Relaxed surfaces of Ca3Ti2O7 (I4/mmm)

Miller indices refer to the conventional cell with roughly a = 3.8 Å, c = 19.5 Å. A slab's termination, or an adsorbate's site, needn't be the most stable one. Unless it was free, the lattice is the bulk crystal's, which may come from another functional.

A (110) slab (12 Ca, 28 O and 8 Ti atoms), relaxed in r2SCAN+rVV10 with the first 20 atoms held:
48
Lattice="5.4187 0 0 -2.7093 9.7192 0 0 0 25.8574" pbc="T T F"
O 0 0 11.574
Ca 2.709 0 11.574
Ti 0 1.957 11.574
Ca 2.709 3.598 11.574
O 0 3.883 11.574
O 2.709 5.836 11.574
Ca 0 6.121 11.574
Ti 2.709 7.763 11.574
O 1.355 1.916 12.929
O 4.064 1.916 12.929
O -1.355 7.803 12.929
O 1.355 7.803 12.929
Ca 0 0 14.283
O 2.709 0 14.283
Ti 2.709 1.957 14.283
Ca 0 3.598 14.283
O 2.709 3.883 14.283
O 0 5.836 14.283
Ca 2.709 6.121 14.283
Ti 0 7.763 14.283
O 0.934 1.92 7.923
O -1.775 7.799 7.923
O 2.987 0 8.563
Ti 2.455 1.893 8.81
Ti -0.254 7.826 8.81
Ca -0.161 3.679 8.945
O 2.882 3.765 8.872
O 0.173 5.954 8.872
Ca 2.548 6.04 8.945
Ca 5.299 0 9.001
O 4.309 1.883 10.052
O 1.6 7.836 10.052
O 1.645 1.791 10.436
O -1.064 7.928 10.436
O 4.355 1.791 15.422
O 1.645 7.928 15.422
O 1.6 1.883 15.806
O -1.109 7.836 15.806
Ca 2.589 0 16.856
Ca 2.548 3.679 16.912
Ca -0.161 6.04 16.912
Ti -0.254 1.893 17.047
O 0.173 3.765 16.985
O 2.882 5.954 16.985
Ti 2.455 7.826 17.047
O 0.278 0 17.295
O 3.643 1.92 17.934
O 0.934 7.799 17.934

A (101) slab (18 Ca, 42 O and 12 Ti atoms), relaxed in r2SCAN+rVV10 with the first 26 atoms held:
72
Lattice="7.6632 0 0 -1.9158 9.9062 0 0 0 26.2978" pbc="T T F"
Ca 1.916 9.165 11.269
Ca 5.747 9.165 11.269
O 1.916 1.139 11.64
O 5.747 1.139 11.64
Ca 0 2.789 11.965
Ca 3.832 2.789 11.965
O 0 4.985 12.398
O 3.832 4.985 12.398
Ti 0 6.875 12.77
O 1.916 6.915 12.778
Ti 3.832 6.875 12.77
O 5.747 6.915 12.778
O 0 8.795 13.149
O 3.832 8.795 13.149
O 0 0.768 13.519
Ti 1.916 0.808 13.527
O 3.832 0.768 13.519
Ti 5.747 0.808 13.527
O 1.916 2.699 13.9
O 5.747 2.699 13.9
Ca 1.916 4.894 14.333
Ca 5.747 4.894 14.333
O 0 6.544 14.658
O 3.832 6.544 14.658
Ca 1.916 8.424 15.029
Ca 5.747 8.424 15.029
Ca 0.002 0.137 7.908
O 1.722 2.086 7.914
O 5.927 2.086 7.922
O 5.751 7.7 8.418
Ca 3.852 3.435 8.493
Ca -0.012 3.49 8.568
O 3.855 5.654 8.928
O -0.024 5.675 9.012
Ti -0.022 7.519 9.073
Ti 3.863 7.5 9.054
O 1.92 7.632 9.07
O -0.158 9.5 9.248
O 3.997 9.488 9.262
Ti 1.945 1.489 9.65
Ti 5.718 1.474 9.659
O 3.831 1.429 9.803
O 0.001 1.509 9.892
O 1.996 3.419 10.203
O 5.673 3.404 10.223
Ca 1.942 5.57 10.557
Ca 5.739 5.542 10.662
O -0.194 7.442 10.877
O 4.026 7.393 10.86
O 2.109 0.241 15.42
O 5.553 0.29 15.438
Ca 3.84 2.141 15.635
Ca -0.026 2.113 15.741
O -0.08 4.264 16.095
O 3.905 4.279 16.075
O 1.915 6.174 16.406
O 5.747 6.254 16.495
Ti -0.029 6.195 16.648
Ti 3.861 6.209 16.638
O 0.158 8.09 17.05
O 3.666 8.101 17.036
O -0.004 0.051 17.227
Ti 1.938 0.164 17.225
Ti 5.716 0.183 17.244
O 1.939 2.008 17.285
O 5.724 2.03 17.369
Ca 1.928 4.193 17.73
Ca 5.727 4.248 17.805
O 1.912 9.889 17.88
O 0.194 5.597 18.383
O 3.652 5.597 18.376
Ca 1.914 7.546 18.39

A (001) slab (6 Ca, 14 O and 4 Ti atoms), relaxed in r2SCAN+rVV10 with the first 10 atoms held:
24
Lattice="3.8316 0 0 0 3.8316 0 0 0 32.5422" pbc="T T F"
O 0 0 13.346
Ca 1.916 1.916 13.631
Ti 0 0 15.273
O 1.916 0 15.313
O 0 1.916 15.313
O 0 0 17.229
Ca 1.916 1.916 17.229
O 1.916 0 19.145
O 0 1.916 19.145
Ti 0 0 19.186
O 1.916 1.916 7.465
Ca 0 0 7.748
O 1.916 0 9.397
O 0 1.916 9.397
Ti 1.916 1.916 9.382
Ca 0 0 11.142
O 1.916 1.916 11.378
Ca 1.916 1.916 20.793
O 0 0 21.111
O 1.916 1.916 23.019
Ca 0 0 23.424
Ti 1.916 1.916 24.833
O 1.916 0 24.957
O 0 1.916 24.957

A (001) slab (6 Ca, 14 O and 4 Ti atoms), relaxed in r2SCAN+rVV10 with the first 10 atoms held:
24
Lattice="3.8316 0 0 0 3.8316 0 0 0 32.5061" pbc="T T F"
O 1.916 0 13.31
O 0 1.916 13.31
Ti 0 0 13.35
Ca 1.916 1.916 14.991
O 0 0 15.277
O 1.916 1.916 17.229
Ca 0 0 17.515
O 1.916 0 19.197
O 0 1.916 19.197
Ti 1.916 1.916 19.156
O 0 0 7.519
Ca 1.916 1.916 7.854
Ti 0 0 9.404
O 1.916 0 9.461
O 0 1.916 9.461
O 0 0 11.397
Ca 1.916 1.916 11.43
Ca 0 0 21.076
O 1.916 1.916 21.109
O 1.916 0 23.045
O 0 1.916 23.045
Ti 1.916 1.916 23.102
Ca 0 0 24.652
O 1.916 1.916 24.987

A (110) slab (18 Ca, 42 O and 12 Ti atoms), relaxed in r2SCAN+rVV10 with the first 28 atoms held:
72
Lattice="5.4187 0 0 -2.7093 9.7192 0 0 0 31.2761" pbc="T T F"
O 1.355 1.916 12.929
O 4.064 1.916 12.929
O -1.355 7.803 12.929
O 1.355 7.803 12.929
Ca 0 0 14.283
O 2.709 0 14.283
Ti 2.709 1.957 14.283
Ca 0 3.598 14.283
O 2.709 3.883 14.283
O 0 5.836 14.283
Ca 2.709 6.121 14.283
Ti 0 7.763 14.283
O 1.355 1.916 15.638
O 4.064 1.916 15.638
O -1.355 7.803 15.638
O 1.355 7.803 15.638
O 0 0 16.993
Ca 2.709 0 16.993
Ti 0 1.957 16.993
Ca 2.709 3.598 16.993
O 0 3.883 16.993
O 2.709 5.836 16.993
Ca 0 6.121 16.993
Ti 2.709 7.763 16.993
O 1.355 1.916 18.347
O 4.064 1.916 18.347
O -1.355 7.803 18.347
O 1.355 7.803 18.347
O 0.884 1.93 7.925
O -1.825 7.789 7.925
O 2.994 0 8.383
Ti 2.411 1.838 8.802
Ti -0.298 7.881 8.802
Ca 5.262 0 8.88
O 2.819 3.718 8.942
O 0.109 6.001 8.942
Ca -0.195 3.695 8.987
Ca 2.514 6.024 8.987
O 4.275 1.817 10.051
O 1.565 7.902 10.051
O 1.612 1.602 10.422
O -1.097 8.118 10.422
O 0.134 3.855 11.405
O 2.843 5.864 11.405
Ti -0.034 1.894 11.532
Ca 2.635 3.557 11.532
Ca -0.075 6.162 11.532
Ti 2.675 7.826 11.532
Ca 2.701 0 11.791
O 5.331 0 11.761
O 2.621 0 19.515
Ca 5.41 0 19.485
Ti 2.675 1.894 19.744
Ca -0.075 3.557 19.745
Ca 2.635 6.162 19.745
Ti -0.034 7.826 19.744
O 2.843 3.855 19.871
O 0.134 5.864 19.871
O 4.321 1.602 20.854
O 1.612 8.118 20.854
O 1.565 1.817 21.225
O -1.144 7.902 21.225
O 0.109 3.718 22.334
Ca 2.514 3.695 22.289
Ca -0.195 6.024 22.289
O 2.819 6.001 22.334
Ca 2.552 0 22.396
Ti -0.298 1.838 22.474
Ti 2.411 7.881 22.474
O 0.285 0 22.893
O 3.594 1.93 23.351
O 0.884 7.789 23.351
